Relaxed point defects in Zr7N8 (P-1)

Each is one defect in a periodic cell, named by the atoms that it adds and removes. Nearby atoms may have rearranged, and its site needn't be the most stable one. Unless it was free, the lattice is the bulk crystal's, which may come from another functional.

One interstitial Se atom (N40SeZr35), relaxed in r2SCAN with the lattice free:
76
Lattice="4.6737 -5.8884 6.1968 7.4743 0.3098 -6.1825 8.3531 5.2123 6.1994" pbc="T T T"
Se 7.063 0.249 -4.909
N 8.744 -0.699 -4.139
Zr 9.203 1.509 -3.878
Zr 9.464 -1.231 -2.274
N 10.144 0.83 -1.868
N 4.562 0.856 -1.872
Zr 11.156 2.819 -1.574
N 7.548 -0.697 -1.045
Zr 8.286 1.388 -0.815
N 10.283 -2.105 -0.346
Zr 5.594 -0.005 0.017
Zr 11.208 -0.038 0.073
N 7.441 -3.498 0.4
N 13.156 -3.315 0.412
N 6.5 2.057 0.411
N 12.101 2.062 0.43
Zr 2.857 -1.416 0.743
Zr 8.51 -1.431 0.852
Zr 14.135 -1.414 0.882
Zr 13.158 4.078 0.871
N 9.947 -4.737 1.088
N 3.646 0.666 1.067
N 9.263 0.654 1.096
N 14.861 0.666 1.098
Zr 5.579 -2.806 1.592
Zr 11.238 -2.832 1.615
Zr 10.266 2.595 1.614
Zr 15.809 2.611 1.593
N 12.21 -0.882 1.93
N 6.617 -0.849 1.896
Zr 8.355 -4.338 2.376
Zr 12.999 1.149 2.371
Zr 7.433 1.201 2.365
N 3.719 -2.368 2.697
N 14.875 -2.409 2.734
N 9.278 -2.331 2.738
N 8.359 3.289 2.749
N 13.929 3.129 2.753
N 6.496 -3.654 3.499
N 5.589 1.97 3.487
N 11.208 1.96 3.529
N 16.806 1.97 3.507
N 12.159 -3.533 3.581
Zr 7.447 -1.547 3.874
Zr 13.075 -1.546 3.887
Zr 12.218 3.984 3.874
N 8.267 0.469 4.313
N 13.91 0.481 4.356
Zr 10.24 -3.023 4.611
Zr 14.914 2.515 4.619
Zr 4.66 -3.016 4.689
Zr 9.264 2.48 4.672
N 10.326 4.549 4.987
N 5.635 -1.033 5.141
N 11.235 -1.025 5.142
N 16.819 -1.053 5.17
Zr 17.67 1.038 5.336
Zr 6.361 1.037 5.354
Zr 12.022 1.07 5.408
Zr 7.35 -4.465 5.451
N 7.345 2.958 5.716
N 8.394 -2.423 5.81
N 13.99 -2.426 5.836
N 13.064 3.131 5.809
Zr 14.94 -0.358 6.149
Zr 9.307 -0.338 6.165
N 10.197 1.726 6.587
Zr 12.146 -1.819 7.004
N 13.032 0.265 7.376
Zr 9.319 -3.242 7.81
N 10.322 -1.213 8.1
N 15.838 -1.181 8.142
Zr 11.054 0.87 8.481
Zr 13.909 -0.542 9.386
Zr 11.159 -1.895 10.138
N 12.033 0.159 10.365
